Relaxed point defects in Sc2TiO5 (Cmc21)

Each is one defect in a periodic cell, named by the atoms that it adds and removes. Nearby atoms may have rearranged, and its site needn't be the most stable one. Unless it was free, the lattice is the bulk crystal's, which may come from another functional.

One interstitial O atom (O101Sc40Ti20), loosely relaxed in r2SCAN:
161
Lattice="-5.7659 5.0704 10.2424 -7.6879 0 -10.2424 -3.8439 -10.1408 10.2424" pbc="T T T"
O -7.688 0.375 -8.375
O -8.434 0.513 -5.637
O -6.942 0.515 -5.63
O -9.62 -2.064 -5.153
Sc -7.688 -1.436 -5.125
Ti -9.616 -3.723 -3.869
Ti -7.689 1.363 -3.856
O -7.688 -3.19 -3.775
O -9.633 1.905 -3.716
O -9.608 -5.458 -3.254
O -7.686 -0.377 -3.282
O -3.849 -0.382 -3.246
O -9.606 -2.756 -2.005
O -5.768 -2.758 -2.005
O -11.546 2.317 -1.987
O -7.689 2.275 -2.038
Sc -9.607 -7.043 -1.92
Sc -11.531 -1.97 -1.919
Sc -7.686 -1.967 -1.926
Sc -3.845 -1.971 -1.917
O -9.604 -5.618 -0.471
O -11.531 -0.549 -0.464
O -7.685 -0.549 -0.475
O -3.84 -0.548 -0.464
Sc -11.531 -8.756 -0.008
O -9.61 -8.121 -0.038
Sc -9.609 -3.682 -0.006
Sc -5.766 -3.685 -0.004
O -3.845 -3.051 -0.037
O -11.53 -3.05 -0.039
O -7.686 -3.046 -0.046
Sc -11.535 1.388 0.002
Sc -7.689 1.385 0
Sc -3.842 1.39 0.001
O -9.609 2.02 -0.039
O -5.77 2.019 -0.04
Ti -9.601 -6.424 1.253
Ti -11.528 -1.361 1.258
Ti -7.683 -1.359 1.253
Ti -3.841 -1.357 1.256
Ti -13.456 3.705 1.256
Ti -9.611 3.713 1.261
O -11.529 -6.954 1.368
O -7.685 -6.949 1.356
O -9.605 -1.877 1.359
O -5.764 -1.876 1.359
O -1.922 -1.88 1.365
O -11.535 3.193 1.365
O -7.689 3.192 1.362
O -9.604 -4.688 1.862
O -5.766 -4.695 1.868
O -11.528 0.372 1.87
O -7.687 0.375 1.866
O -3.841 0.377 1.872
O -9.606 -7.35 3.111
O -11.528 -2.323 3.119
O -7.685 -2.319 3.117
O -3.842 -2.318 3.12
O -13.454 2.747 3.131
O -9.609 2.753 3.12
O -5.762 2.75 3.122
Sc -11.529 -8.164 3.162
Sc -7.696 -8.172 3.204
Sc -13.451 -3.109 3.203
Sc -9.607 -3.108 3.201
Sc -5.764 -3.105 3.201
Sc -1.927 -3.117 3.202
Sc -11.526 1.956 3.203
Sc -7.686 1.967 3.203
Sc -3.835 1.969 3.202
O -7.703 -9.59 4.663
O -13.44 -4.536 4.656
O -9.627 -4.534 4.655
O -5.768 -4.526 4.656
O -1.927 -4.542 4.652
O -11.531 0.53 4.651
O -7.689 0.544 4.655
O -3.832 0.548 4.66
O -11.531 -7.161 5.088
O -7.692 -7.09 5.082
Sc -13.451 -6.472 5.127
Sc -9.613 -6.472 5.127
Sc -5.767 -6.464 5.122
O -13.452 -2.033 5.083
O -9.606 -2.03 5.081
O -5.762 -2.024 5.082
Sc -11.53 -1.402 5.122
Sc -7.685 -1.395 5.118
Sc -3.84 -1.39 5.122
O -11.52 3.008 5.09
O -7.689 3.046 5.083
Sc -9.612 3.683 5.124
Ti -7.693 -8.784 6.388
Ti -13.454 -3.721 6.377
Ti -9.612 -3.72 6.376
Ti -5.765 -3.718 6.378
Ti -11.526 1.347 6.372
Ti -7.688 1.351 6.378
Ti -3.839 1.354 6.385
O -5.767 -8.264 6.488
O -9.585 -8.234 6.528
O -15.376 -3.206 6.483
O -11.531 -3.201 6.483
O -7.688 -3.201 6.481
O -3.847 -3.204 6.489
O -9.606 1.867 6.488
O -5.766 1.874 6.485
O -13.442 -5.451 6.994
O -5.764 -5.451 6.99
O -9.615 -5.45 6.993
O -11.528 -0.387 6.99
O -7.685 -0.383 6.988
O -3.833 -0.383 6.993
O -3.841 -7.83 8.243
O -13.454 -2.759 8.241
O -9.61 -2.758 8.241
O -5.767 -2.753 8.242
O -7.691 2.31 8.245
O -7.675 -7.82 8.257
Sc -13.465 -7.044 8.325
Sc -9.601 -7.042 8.326
Sc -5.76 -7.036 8.327
Sc -11.532 -1.974 8.322
Sc -7.69 -1.972 8.321
Sc -5.773 3.097 8.325
O -13.454 -5.619 9.78
O -9.616 -5.619 9.78
O -5.762 -5.615 9.776
O -11.531 -0.551 9.776
O -7.691 -0.552 9.777
O -5.77 4.517 9.781
O -5.762 -8.119 10.211
Sc -13.453 -3.682 10.242
Sc -9.611 -3.683 10.242
Sc -5.765 -3.68 10.241
O -11.532 -3.052 10.204
O -7.688 -3.052 10.204
Sc -7.691 1.384 10.244
O -5.77 2.019 10.213
Ti -9.609 -6.43 11.502
Ti -5.767 -6.423 11.501
Ti -11.532 -1.36 11.498
Ti -7.688 -1.364 11.499
O -7.689 -6.946 11.6
O -9.611 -1.88 11.605
O -5.765 -1.877 11.605
O -13.458 -4.695 12.116
O -9.609 -4.696 12.115
O -5.764 -4.688 12.11
O -7.692 0.369 12.112
O -5.766 -7.352 13.353
Sc -9.614 -3.106 13.445
O -11.537 -2.319 13.363
O -7.688 -2.326 13.362
O -9.617 -4.528 14.9
O -7.683 -7.092 15.324
O -9.611 -2.028 15.325
Sc -9.609 -6.465 15.366
Sc -7.687 -1.402 15.363
Ti -9.616 -3.718 16.62
O -9.613 -5.452 17.236

One interstitial O atom (O101Sc40Ti20, charge -1, atomic moments summing to 0.9 μB), relaxed in r2SCAN:
161
Lattice="-5.7659 5.0704 10.2424 -7.6879 0 -10.2424 -3.8439 -10.1408 10.2424" pbc="T T T"
O -7.673 0.382 -8.373
O -7.685 0.543 -5.585
O -9.618 -2.008 -5.168
Sc -7.69 -1.4 -5.12
Ti -9.606 -3.697 -3.859
Ti -7.686 1.353 -3.863
O -9.609 1.87 -3.758
O -7.74 -3.132 -3.711
O -9.564 -5.443 -3.254
O -7.677 -0.369 -3.245
O -3.841 -0.366 -3.245
O -5.764 -2.784 -2.027
O -9.631 -2.744 -1.982
O -11.522 2.317 -1.994
O -7.685 2.323 -1.998
Sc -9.599 -7.035 -1.929
Sc -11.547 -1.967 -1.923
Sc -7.679 -1.978 -1.922
Sc -3.848 -1.977 -1.921
O -9.609 -5.618 -0.473
O -11.539 -0.548 -0.474
O -7.676 -0.544 -0.463
O -3.849 -0.543 -0.464
Sc -11.526 -8.755 -0.004
O -9.606 -8.117 -0.045
Sc -9.611 -3.68 -0.009
Sc -5.764 -3.686 -0.025
O -11.541 -3.058 -0.04
O -7.685 -3.051 -0.039
O -3.842 -3.049 -0.035
Sc -11.524 1.388 0.009
Sc -7.686 1.392 0.004
Sc -3.844 1.391 -0.002
O -9.605 2.021 -0.034
O -5.764 2.026 -0.038
Ti -9.605 -6.428 1.249
Ti -11.534 -1.374 1.242
O -9.611 -1.884 1.349
Ti -7.686 -1.353 1.253
Ti -3.838 -1.355 1.253
Ti -13.431 3.704 1.28
Ti -9.622 3.706 1.277
O -11.528 -6.944 1.358
O -7.685 -6.943 1.357
O -5.766 -1.874 1.355
O -1.92 -1.873 1.359
O -11.526 3.167 1.385
O -7.683 3.198 1.36
O -9.609 -4.697 1.863
O -5.767 -4.693 1.859
O -11.53 0.352 1.862
O -7.698 0.38 1.876
O -3.84 0.382 1.871
O -9.605 -7.391 3.114
O -11.533 -2.322 3.097
O -7.689 -2.316 3.112
O -3.845 -2.313 3.115
O -13.455 2.788 3.111
O -9.604 2.789 3.111
O -5.764 2.761 3.117
Sc -11.526 -8.177 3.2
Sc -7.684 -8.174 3.198
Sc -13.455 -3.107 3.203
Sc -9.609 -3.108 3.201
Sc -5.766 -3.101 3.193
Sc -1.913 -3.099 3.207
Sc -7.695 1.971 3.209
Sc -3.844 1.971 3.2
Sc -11.53 1.853 3.269
O -13.461 -4.543 4.64
O -9.612 -4.543 4.639
O -5.776 -4.522 4.649
O -7.691 -9.594 4.657
O -2.044 -4.508 4.666
O -12.535 0.555 4.667
O -10.53 0.556 4.668
O -7.569 0.561 4.668
O -3.851 0.55 4.655
Sc -11.531 -1.292 5.045
O -11.528 -7.097 5.077
O -7.68 -7.09 5.078
Sc -13.449 -6.47 5.123
Sc -9.606 -6.471 5.121
Sc -5.758 -6.458 5.117
O -13.451 -2.064 5.075
O -9.613 -2.065 5.074
O -5.781 -2.021 5.076
Sc -7.706 -1.376 5.116
Sc -3.857 -1.389 5.116
O -11.53 3.027 5.093
O -7.68 3.061 5.076
Sc -9.606 3.673 5.123
Ti -11.532 1.317 6.258
Ti -7.686 -8.785 6.378
Ti -13.444 -3.704 6.355
Ti -9.624 -3.705 6.353
Ti -5.773 -3.706 6.371
Ti -7.694 1.372 6.385
Ti -3.849 1.359 6.38
O -9.606 -8.268 6.485
O -5.762 -8.262 6.48
O -15.376 -3.192 6.478
O -11.533 -3.191 6.459
O -7.692 -3.193 6.48
O -3.86 -3.177 6.489
O -9.556 1.94 6.534
O -5.755 1.896 6.496
O -13.443 -5.448 6.98
O -9.613 -5.449 6.979
O -5.759 -5.445 6.986
O -11.53 -0.39 6.959
O -7.73 -0.374 6.989
O -3.856 -0.375 6.987
O -7.684 -7.814 8.242
O -3.837 -7.815 8.237
O -13.45 -2.759 8.232
O -9.618 -2.76 8.235
O -5.783 -2.752 8.243
Sc -13.451 -7.029 8.323
Sc -9.609 -7.029 8.317
Sc -5.761 -7.036 8.318
Sc -11.534 -1.962 8.29
Sc -7.704 -1.964 8.315
O -7.665 2.326 8.267
Sc -5.753 3.112 8.333
O -13.47 -5.62 9.78
O -9.611 -5.616 9.775
O -5.767 -5.62 9.772
O -11.531 -0.553 9.762
O -7.689 -0.543 9.775
O -5.74 4.524 9.785
O -5.762 -8.122 10.2
Sc -13.453 -3.688 10.234
Sc -9.617 -3.68 10.237
Sc -5.777 -3.684 10.238
O -11.535 -3.049 10.198
O -7.696 -3.048 10.2
Sc -7.679 1.397 10.245
O -5.755 2.022 10.217
Ti -9.612 -6.425 11.502
Ti -5.761 -6.43 11.497
Ti -11.532 -1.355 11.487
Ti -7.688 -1.353 11.496
O -7.684 -6.943 11.601
O -9.612 -1.871 11.599
O -5.772 -1.884 11.594
O -13.456 -4.688 12.11
O -9.61 -4.689 12.111
O -5.769 -4.697 12.107
O -7.675 0.377 12.116
O -5.762 -7.394 13.356
Sc -9.608 -3.096 13.442
O -11.529 -2.315 13.359
O -7.687 -2.313 13.356
O -9.609 -4.519 14.894
O -7.684 -7.091 15.321
O -9.597 -2.016 15.322
Sc -9.603 -6.457 15.366
Sc -7.669 -1.372 15.359
Ti -9.604 -3.706 16.615
O -9.601 -5.438 17.233

One interstitial O atom (O51Sc20Ti10, charge +2), loosely relaxed in HSE06:
81
Lattice="0 -10.1408 0 0 0 10.2424 -9.6099 -5.0704 0" pbc="T T T"
Ti -7.621 -11.477 1.223
Ti -3.832 -11.489 1.237
Ti -9.589 -6.688 1.174
Ti -5.747 -6.418 1.239
Ti -1.965 -6.393 1.228
O -9.601 -12.028 1.319
O -5.752 -12.021 1.336
O -7.677 -6.993 1.341
O -3.837 -6.949 1.337
O -1.911 -1.928 1.331
O -7.653 -9.767 1.818
O -3.812 -9.771 1.848
O -5.778 -4.702 1.849
O -1.941 -4.685 1.818
O -0.156 -9.86 2.028
O -7.659 -12.373 3.106
O -9.592 -7.469 3.068
O -5.744 -7.395 3.099
O -1.93 -7.257 3.108
O -3.842 -2.318 3.099
Sc -9.599 -12.974 3.157
Sc -7.639 -8.221 3.184
Sc -3.831 -8.167 3.19
Sc -5.752 -3.104 3.19
Sc -1.945 -3.136 3.182
O -0.807 -9.899 3.292
O -9.346 -14.812 4.246
O -3.821 -9.58 4.65
O -7.701 -9.61 4.662
O -5.757 -4.511 4.651
O -1.893 -4.52 4.663
O -5.753 -12.169 5.077
Sc -7.65 -11.536 5.139
Sc -3.835 -11.522 5.092
O 0.001 -7.193 5.096
O -7.665 -7.128 5.056
O -3.839 -7.095 5.076
Sc -9.589 -6.583 5.088
Sc -5.754 -6.454 5.092
Sc -1.944 -6.447 5.135
O -1.916 -2.034 5.055
Ti -7.67 -8.787 6.361
Ti -3.87 -8.792 6.361
Ti -5.726 -3.725 6.36
Ti -1.922 -3.704 6.364
Ti -9.607 -13.731 6.537
O -7.693 -13.329 6.487
O -5.769 -8.271 6.477
O -1.903 -8.254 6.487
O -9.596 -8.212 6.48
O -3.821 -3.193 6.478
O -9.605 -5.375 6.845
O -7.68 -10.508 6.982
O -3.848 -10.505 6.962
O -5.749 -5.438 6.963
O -1.914 -5.424 6.982
O -9.606 -12.901 8.233
O -5.748 -12.889 8.219
O -7.698 -7.779 8.229
O -3.848 -7.814 8.217
O -1.889 -2.694 8.229
Sc -7.609 -12.083 8.311
Sc -3.836 -12.085 8.302
Sc -9.592 -6.956 8.285
Sc -5.758 -7.017 8.303
Sc -1.99 -7.001 8.31
O -7.622 -10.689 9.753
O -3.822 -10.694 9.775
O -5.757 -5.625 9.776
O -1.953 -5.609 9.753
O -9.544 -5.593 9.889
O -7.689 -13.187 10.18
Sc -7.63 -8.761 10.186
Sc -3.84 -8.76 10.22
Sc -0.009 -8.687 10.199
O -9.6 -8.123 10.178
O -5.747 -8.116 10.171
O -1.918 -8.106 10.165
Sc -5.758 -3.692 10.22
Sc -1.963 -3.681 10.184
O -3.85 -3.045 10.165

One interstitial O atom (O51Sc20Ti10, charge +1, atomic moments summing to 0.8 μB), loosely relaxed in HSE06:
81
Lattice="0 -10.1408 0 0 0 10.2424 -9.6099 -5.0704 0" pbc="T T T"
Ti -7.619 -11.481 1.234
Ti -3.802 -11.492 1.243
Ti -9.58 -6.432 1.217
Ti -5.748 -6.421 1.243
Ti -1.929 -6.407 1.233
O -9.582 -12.007 1.328
O -5.728 -12.022 1.349
O -3.826 -6.948 1.349
O -7.672 -6.95 1.357
O -1.885 -1.879 1.356
O -9.585 -14.82 1.8
O -7.649 -9.764 1.836
O -1.907 -4.691 1.837
O -3.814 -9.77 1.855
O -5.74 -4.7 1.857
Sc -9.583 -13.17 3.06
O -7.656 -12.414 3.088
O -9.584 -7.415 3.115
O -5.736 -7.404 3.109
O -1.899 -7.341 3.087
O -3.821 -2.328 3.111
Sc -7.653 -8.205 3.186
Sc -3.815 -8.179 3.188
Sc -5.74 -3.109 3.189
Sc -1.907 -3.131 3.186
O -0.643 -9.791 4.308
O -8.911 -4.723 4.304
O -7.699 -9.641 4.646
O -1.861 -4.566 4.646
O -3.802 -9.598 4.655
O -5.758 -4.529 4.656
O -9.585 -12.377 5.084
O -5.747 -12.179 5.073
Sc -7.665 -11.578 5.11
Sc -3.822 -11.544 5.102
O -7.64 -7.17 5.081
O -3.812 -7.108 5.071
Sc -9.583 -6.621 5.129
Sc -5.737 -6.476 5.102
Sc -1.893 -6.504 5.109
O -1.919 -2.095 5.081
Ti -7.642 -8.818 6.354
Ti -3.837 -8.811 6.368
Ti -5.726 -3.742 6.369
Ti -1.922 -3.745 6.354
O -7.664 -13.344 6.525
O -9.584 -8.265 6.466
O -5.736 -8.295 6.477
O -1.897 -8.27 6.525
O -3.824 -3.221 6.477
Ti -9.588 -13.742 6.592
O -9.585 -5.392 6.859
O -7.661 -10.545 6.965
O -3.83 -10.528 6.972
O -5.726 -5.46 6.972
O -1.903 -5.471 6.964
O -9.585 -12.878 8.229
O -5.714 -12.895 8.238
O -7.671 -7.826 8.218
O -3.845 -7.824 8.237
O -1.887 -2.751 8.217
Sc -7.584 -12.085 8.332
Sc -3.803 -12.106 8.317
Sc -9.582 -7.028 8.3
Sc -5.755 -7.038 8.317
Sc -1.975 -7.011 8.331
O -9.582 -5.61 9.741
O -7.619 -10.675 9.765
O -3.803 -10.692 9.777
O -5.746 -5.624 9.777
O -1.93 -5.603 9.764
Sc -9.583 -13.818 10.236
O -7.656 -13.179 10.176
Sc -3.825 -8.754 10.235
Sc -7.662 -8.737 10.222
O -9.584 -8.091 10.173
O -5.745 -8.114 10.194
O -1.898 -8.107 10.176
Sc -5.729 -3.687 10.235
Sc -1.897 -3.665 10.22
O -3.812 -3.042 10.192

One interstitial O atom (O51Sc20Ti10), loosely relaxed in HSE06:
81
Lattice="0 -10.1408 0 0 0 10.2424 -9.6099 -5.0704 0" pbc="T T T"
Ti -7.653 -11.501 1.235
Ti -3.809 -11.501 1.236
Ti -9.582 -6.441 1.226
Ti -5.742 -6.429 1.236
Ti -1.902 -6.43 1.235
O -9.585 -12.044 1.347
O -5.737 -12.03 1.337
O -7.666 -6.961 1.348
O -3.82 -6.96 1.337
O -1.891 -1.891 1.348
O -9.589 -14.852 1.827
O -7.661 -9.779 1.836
O -3.816 -9.779 1.845
O -5.738 -4.709 1.846
O -1.901 -4.708 1.836
Sc -9.584 -13.25 3.141
O -7.658 -12.439 3.087
O -9.584 -7.411 3.107
O -5.739 -7.403 3.1
O -1.9 -7.366 3.087
O -3.819 -2.33 3.101
Sc -7.656 -8.2 3.182
Sc -3.815 -8.182 3.183
Sc -5.743 -3.111 3.184
Sc -1.903 -3.129 3.182
O -8.858 -14.706 4.594
O -7.67 -9.624 4.64
O -0.706 -9.637 4.593
O -1.887 -4.553 4.639
O -3.818 -9.596 4.651
O -5.739 -4.526 4.652
O -9.584 -12.246 5.065
O -5.736 -12.17 5.058
Sc -7.66 -11.56 5.107
Sc -3.814 -11.541 5.102
O -7.651 -7.149 5.065
O -3.821 -7.101 5.057
Sc -9.583 -6.518 5.096
Sc -5.742 -6.471 5.101
Sc -1.896 -6.488 5.108
O -1.906 -2.079 5.065
Ti -7.654 -8.802 6.346
Ti -1.907 -3.732 6.346
Ti -9.584 -13.857 6.374
Ti -3.818 -8.797 6.362
Ti -5.743 -3.726 6.362
O -7.629 -13.308 6.511
O -9.583 -8.259 6.451
O -5.738 -8.274 6.473
O -1.926 -8.238 6.511
O -3.818 -3.202 6.474
O -9.579 -5.445 6.935
O -7.667 -10.523 6.963
O -3.812 -10.52 6.968
O -5.748 -5.45 6.967
O -1.892 -5.453 6.964
O -9.584 -12.939 8.174
O -5.723 -12.888 8.239
O -7.668 -7.832 8.22
O -3.833 -7.819 8.239
O -1.888 -2.762 8.219
Sc -7.644 -12.115 8.302
Sc -3.807 -12.112 8.308
Sc -9.582 -7.043 8.294
Sc -5.747 -7.042 8.307
Sc -1.911 -7.044 8.303
O -7.666 -10.698 9.762
O -3.807 -10.697 9.769
O -9.585 -5.632 9.755
O -5.744 -5.627 9.769
O -1.886 -5.627 9.762
Sc -9.583 -13.836 10.212
O -7.664 -13.196 10.171
Sc -7.664 -8.76 10.216
Sc -3.821 -8.754 10.221
O -9.583 -8.12 10.178
O -5.746 -8.125 10.184
O -1.892 -8.125 10.172
Sc -5.736 -3.685 10.221
Sc -1.894 -3.689 10.216
O -3.811 -3.055 10.184

One interstitial O atom (O51Sc20Ti10, charge -1, atomic moments summing to 0.9 μB), relaxed in HSE06:
81
Lattice="0 -10.1408 0 0 0 10.2424 -9.6099 -5.0704 0" pbc="T T T"
Sc -3.826 -8.726 0
Sc -1.911 -3.655 0
Ti -7.67 -11.499 1.23
Ti -3.826 -11.48 1.258
Ti -9.572 -6.423 1.276
Ti -5.767 -6.422 1.275
Ti -1.904 -6.409 1.258
O -9.595 -12.014 1.359
O -5.753 -12.014 1.359
O -7.673 -6.963 1.376
O -3.824 -6.939 1.364
O -1.914 -1.869 1.364
O -7.675 -9.78 1.839
O -9.584 -14.829 1.862
O -3.836 -9.756 1.87
O -5.761 -4.688 1.862
O -1.902 -4.685 1.87
O -7.674 -12.453 3.096
O -1.905 -7.375 3.114
O -9.602 -7.348 3.104
O -5.745 -7.348 3.105
O -3.833 -2.304 3.114
Sc -9.595 -13.243 3.205
Sc -3.835 -8.162 3.212
Sc -5.753 -3.101 3.206
Sc -1.903 -3.091 3.212
Sc -7.674 -8.28 3.257
O -9.596 -14.667 4.653
O -8.664 -9.569 4.666
O -6.686 -9.571 4.662
O -3.718 -9.565 4.677
O -5.757 -4.526 4.653
O -2.02 -4.495 4.677
Sc -7.673 -11.42 5.042
O -9.593 -12.191 5.072
O -5.754 -12.191 5.072
Sc -3.848 -11.504 5.124
O -7.674 -7.108 5.083
O -3.817 -7.071 5.074
Sc -9.6 -6.462 5.128
Sc -5.747 -6.462 5.127
Sc -1.889 -6.434 5.125
O -1.921 -2.001 5.073
Ti -7.677 -8.811 6.253
Ti -9.586 -13.835 6.354
Ti -3.832 -8.754 6.381
Ti -5.767 -3.694 6.354
Ti -1.909 -3.684 6.381
O -7.673 -13.316 6.47
O -5.698 -8.184 6.532
O -1.898 -8.224 6.5
O -3.837 -3.154 6.5
O -0.039 -3.113 6.535
O -7.673 -10.508 6.948
O -3.868 -10.486 6.991
O -9.591 -5.416 6.984
O -5.756 -5.416 6.984
O -1.87 -5.416 6.991
O -9.586 -12.876 8.241
O -5.76 -12.876 8.241
O -7.673 -7.833 8.215
Sc -7.672 -12.081 8.287
Sc -3.842 -12.082 8.323
O -3.809 -7.789 8.266
Sc -9.585 -7.022 8.317
Sc -5.76 -7.022 8.317
Sc -1.893 -7.011 8.323
O -1.928 -2.718 8.267
O -7.669 -10.683 9.761
O -3.822 -10.67 9.79
O -9.575 -5.611 9.791
O -5.768 -5.611 9.79
O -1.909 -5.599 9.79
Sc -9.591 -13.818 10.234
O -7.674 -13.173 10.195
Sc -7.674 -8.742 10.222
O -9.594 -8.106 10.205
O -5.752 -8.106 10.205
O -1.898 -8.101 10.205
Sc -5.757 -3.677 10.234
O -3.838 -3.032 10.206

One interstitial O atom (O51Sc20Ti10, charge -2), loosely relaxed in HSE06:
81
Lattice="0 -10.1408 0 0 0 10.2424 -9.6099 -5.0704 0" pbc="T T T"
Sc -3.822 -8.723 0.006
Sc -1.915 -3.651 0.005
Ti -7.669 -11.517 1.206
Ti -3.824 -11.484 1.264
Ti -9.559 -6.434 1.295
Ti -5.781 -6.434 1.293
Ti -1.905 -6.413 1.263
O -9.595 -12.019 1.351
O -5.753 -12.019 1.351
O -7.673 -6.961 1.362
O -3.814 -6.945 1.368
O -1.922 -1.875 1.368
O -7.678 -9.805 1.831
O -9.573 -14.83 1.865
O -3.837 -9.76 1.879
O -5.772 -4.689 1.864
O -1.899 -4.69 1.879
O -7.674 -12.455 3.072
O -1.898 -7.373 3.112
O -5.734 -7.337 3.097
O -3.839 -2.303 3.111
O -0.002 -2.268 3.098
Sc -9.592 -13.248 3.211
Sc -3.837 -8.169 3.227
Sc -5.757 -3.105 3.21
Sc -1.902 -3.098 3.228
Sc -7.673 -8.403 3.336
O -5.759 -4.536 4.648
O -9.593 -14.676 4.65
O -3.597 -9.559 4.688
O -8.81 -9.535 4.676
O -6.544 -9.542 4.668
O -2.143 -4.49 4.687
Sc -7.672 -11.285 4.935
O -9.572 -12.197 5.06
O -5.775 -12.2 5.06
Sc -3.872 -11.487 5.126
O -7.673 -7.098 5.092
O -3.8 -7.068 5.07
Sc -9.605 -6.477 5.129
Sc -5.741 -6.478 5.129
Sc -1.865 -6.416 5.126
O -1.936 -1.998 5.069
Ti -7.682 -8.852 6.146
Ti -9.571 -13.834 6.348
Ti -5.78 -3.695 6.346
Ti -3.826 -8.739 6.377
Ti -1.916 -3.671 6.376
O -7.673 -13.383 6.502
O -5.666 -8.154 6.549
O -1.887 -8.198 6.507
O -3.85 -3.13 6.506
O -0.072 -3.079 6.555
O -7.673 -10.533 6.908
O -3.892 -10.478 6.992
O -9.608 -5.413 6.986
O -5.74 -5.416 6.985
O -1.844 -5.407 6.993
O -9.584 -12.869 8.247
O -5.761 -12.871 8.247
Sc -7.672 -12.075 8.251
Sc -3.85 -12.074 8.321
O -7.674 -7.813 8.256
O -3.794 -7.787 8.282
Sc -9.581 -7.024 8.321
Sc -5.765 -7.026 8.319
Sc -1.884 -7.004 8.322
O -1.943 -2.719 8.282
O -7.667 -10.684 9.743
O -3.819 -10.668 9.795
O -9.591 -5.614 9.797
O -5.752 -5.615 9.794
O -1.912 -5.595 9.795
Sc -9.59 -13.827 10.231
O -7.674 -13.182 10.189
Sc -7.673 -8.738 10.216
O -9.599 -8.114 10.219
O -5.746 -8.114 10.219
O -1.893 -8.103 10.209
Sc -5.758 -3.686 10.229
O -3.843 -3.033 10.212

One interstitial Sc atom (O100Sc41Ti20, charge +1), relaxed in r2SCAN:
161
Lattice="-5.7659 5.0704 10.2424 -7.6879 0 -10.2424 -3.8439 -10.1408 10.2424" pbc="T T T"
O -7.46 0.418 -8.304
Sc -5.769 -0.078 -7.082
O -7.412 0.527 -5.697
O -9.636 -2.021 -5.151
Sc -7.738 -1.402 -5.1
Ti -9.621 -3.711 -3.853
O -7.627 -3.145 -3.791
Ti -7.666 1.389 -3.838
O -9.607 1.872 -3.771
O -7.718 -0.374 -3.29
O -3.806 -0.375 -3.289
O -9.568 -5.439 -3.23
O -9.593 -2.759 -2.006
O -5.77 -2.753 -1.979
O -11.531 2.326 -1.98
O -7.693 2.303 -2.001
Sc -9.602 -7.048 -1.911
Sc -11.526 -1.977 -1.93
Sc -7.693 -1.946 -1.912
Sc -3.841 -1.945 -1.908
O -9.6 -5.626 -0.452
O -11.519 -0.552 -0.48
O -7.699 -0.541 -0.469
O -3.878 -0.54 -0.47
Sc -11.525 -8.748 0.018
O -9.608 -8.113 -0.024
Sc -9.6 -3.689 0.007
Sc -5.765 -3.686 0.022
O -11.522 -3.05 -0.039
O -7.687 -3.05 -0.042
O -3.85 -3.049 -0.045
Sc -11.533 1.352 -0.019
Sc -7.678 1.384 0.009
Sc -3.845 1.386 0.01
O -9.625 2.031 -0.01
O -5.765 2.017 -0.044
Ti -11.524 -1.393 1.244
Ti -13.505 3.639 1.245
Ti -9.567 3.636 1.249
Ti -9.604 -6.437 1.253
Ti -7.686 -1.368 1.263
Ti -3.864 -1.357 1.267
O -11.543 -6.924 1.387
O -7.668 -6.927 1.393
O -9.609 -1.898 1.362
O -5.782 -1.888 1.366
O -1.964 -1.872 1.378
O -7.657 3.193 1.38
O -11.536 3.333 1.548
O -11.527 0.365 1.843
O -9.605 -4.713 1.888
O -5.747 -4.689 1.879
O -7.677 0.369 1.867
O -3.847 0.383 1.873
O -9.607 -7.549 3.126
O -11.523 -2.3 3.135
O -7.698 -2.316 3.13
O -3.874 -2.31 3.135
O -13.503 2.684 3.114
O -9.571 2.681 3.116
O -5.757 2.759 3.137
Sc -11.626 -8.066 3.206
Sc -7.588 -8.069 3.21
Sc -13.443 -3.103 3.209
Sc -9.608 -3.114 3.213
Sc -5.779 -3.107 3.219
Sc -1.963 -3.125 3.209
Sc -11.539 1.871 3.198
Sc -7.661 1.937 3.215
Sc -3.868 1.96 3.217
O -7.966 -9.615 4.55
O -13.464 -4.515 4.669
O -9.619 -4.545 4.657
O -5.773 -4.525 4.671
O -1.928 -4.525 4.675
O -7.685 0.537 4.673
O -3.84 0.543 4.663
O -11.536 3.416 4.656
O -11.532 0.608 4.752
O -11.551 -7.091 5.078
O -7.664 -7.093 5.076
Sc -9.608 -6.479 5.128
O -13.433 -2.012 5.095
O -9.616 -2.034 5.093
O -5.78 -2.032 5.108
Sc -11.523 -1.389 5.125
Sc -7.696 -1.395 5.137
Sc -3.867 -1.386 5.128
O -7.671 3.045 5.092
Sc -9.568 3.662 5.146
Sc -5.725 -6.451 5.152
Sc -13.487 -6.445 5.151
Ti -7.71 -8.756 6.402
Ti -13.455 -3.705 6.391
Ti -9.614 -3.727 6.385
Ti -5.777 -3.717 6.394
Ti -7.672 1.356 6.395
Ti -3.835 1.353 6.395
O -5.761 -8.272 6.466
O -9.608 -8.238 6.487
O -15.362 -3.185 6.499
O -11.53 -3.186 6.496
O -7.698 -3.207 6.497
O -3.839 -3.217 6.494
Ti -11.53 1.268 6.525
O -9.675 1.923 6.457
O -5.776 1.859 6.503
O -9.615 -5.468 6.984
O -5.756 -5.455 7.009
O -13.453 -5.447 7.007
O -7.722 -0.378 7.005
O -3.845 -0.39 6.999
O -11.525 -0.427 7.058
O -7.684 -7.839 8.234
O -5.765 -2.753 8.243
O -7.7 2.322 8.246
O -3.839 -7.829 8.265
Sc -5.758 -7.051 8.329
Sc -13.456 -7.022 8.327
Sc -9.608 -7.033 8.335
O -13.451 -2.778 8.28
O -9.609 -2.784 8.262
Sc -7.693 -1.974 8.331
Sc -5.772 3.12 8.325
Sc -11.526 -2.031 8.375
O -13.4 -5.613 9.806
O -9.601 -5.618 9.778
O -5.789 -5.619 9.772
O -11.502 -0.558 9.785
O -7.667 -0.544 9.775
O -5.831 4.531 9.804
O -5.759 -8.125 10.225
Sc -5.764 -3.68 10.24
O -7.677 -3.045 10.209
Sc -7.702 1.385 10.244
O -5.754 2.031 10.23
Sc -13.463 -3.685 10.273
Sc -9.592 -3.692 10.261
O -11.531 -3.072 10.25
Ti -9.601 -6.428 11.509
Ti -5.799 -6.413 11.491
Ti -7.671 -1.358 11.499
Ti -11.485 -1.349 11.504
O -7.693 -6.95 11.6
O -9.584 -1.876 11.603
O -5.749 -1.881 11.602
O -9.595 -4.69 12.125
O -5.774 -4.68 12.11
O -7.694 0.379 12.109
O -13.685 -4.656 12.186
O -5.821 -7.346 13.379
O -11.463 -2.287 13.382
O -7.661 -2.304 13.375
Sc -9.563 -3.104 13.458
O -9.613 -4.522 14.906
O -9.582 -2.019 15.346
O -7.699 -7.1 15.355
Sc -9.603 -6.454 15.374
Sc -7.667 -1.388 15.381
Ti -9.61 -3.709 16.632
O -9.597 -5.453 17.244
